Relaxed structures from a DFT study of a free-standing (110) film of 4 cation layers cut from tetragonal (P42/nmc) HfO2; indexed on a 3.6 × 3.6 × 5.2 Å cell, bare

They can include metastable forms, forms that only their symmetry keeps from distorting, and reference structures, such as a clean host or a free molecule. Many lattices were held, and may come from another functional. Learned potentials proposed many of the starting structures, and made any amorphous part.

A film (8 Hf and 16 O atoms), relaxed in r2SCAN+rVV10:
24
Lattice="5.0421 0 0 0 5.1571 0 0 0 24" pbc="T T F"
O 1.152 1.866 7.019
O 3.634 4.262 7.235
Hf 2.39 0.595 7.905
Hf 4.941 3.04 8.123
O 1.148 4.489 8.727
O 3.851 1.471 9.023
O 1.353 1.76 9.624
O 4.056 3.863 9.95
Hf 0.239 0.27 10.492
Hf 2.775 2.604 10.849
O 1.525 4.158 11.372
O 3.836 1.042 11.75
O 1.305 1.411 12.25
O 3.617 3.453 12.628
Hf 2.366 5.007 13.151
Hf 4.902 2.184 13.508
O 1.086 3.748 14.05
O 3.788 0.695 14.376
O 1.29 0.982 14.977
O 3.993 3.122 15.273
Hf 0.2 4.57 15.877
Hf 2.752 1.859 16.094
O 1.507 3.348 16.766
O 3.988 0.586 16.981

A film (8 Hf and 16 O atoms), relaxed in r2SCAN+rVV10 with its symmetry held:
24
Lattice="5.0421 0 0 0 5.1571 0 0 0 23.6" pbc="T T F"
O 1.277 1.316 6.982
O 3.765 3.841 6.982
Hf 2.521 0 7.84
Hf 0 2.579 8.021
O 3.815 1.079 8.931
O 1.227 4.078 8.931
O 1.162 1.573 9.505
O 3.88 3.584 9.505
Hf 0 0 10.441
Hf 2.521 2.579 10.605
O 1.261 0.927 11.8
O 3.782 1.522 11.8
O 1.261 3.635 11.8
O 3.782 4.23 11.8
Hf 0 2.579 12.995
Hf 2.521 0 13.159
O 1.359 1.573 14.095
O 3.683 3.584 14.095
O 3.748 1.079 14.669
O 1.294 4.078 14.669
Hf 2.521 2.579 15.579
Hf 0 0 15.76
O 1.244 1.316 16.618
O 3.798 3.841 16.618

A film (8 Hf and 16 O atoms), relaxed in r2SCAN+rVV10:
24
Lattice="5.0421 0 0 0 5.1571 0 0 0 23.9" pbc="T T F"
O 4.01 3.453 7.02
O 1.353 0.889 7.278
Hf 2.806 4.747 7.948
Hf 0.129 2.216 8.158
O 1.51 3.535 8.815
O 3.711 1.054 9.082
O 3.946 3.677 9.545
O 1.113 1.183 9.981
Hf 2.446 2.668 10.539
Hf 4.765 5.131 10.824
O 0.737 3.382 11.45
O 3.561 1.482 11.859
O 3.193 4.128 11.923
O 0.667 0.505 12.641
Hf 4.965 2.567 13.093
Hf 2.542 0.256 13.404
O 1.763 2.282 13.849
O 4.09 3.994 14.316
O 3.885 1.392 14.778
O 1.635 4.544 15.086
Hf 2.626 2.866 15.703
Hf 5.01 0.109 15.882
O 1.21 1.686 16.494
O 3.841 4.043 16.88
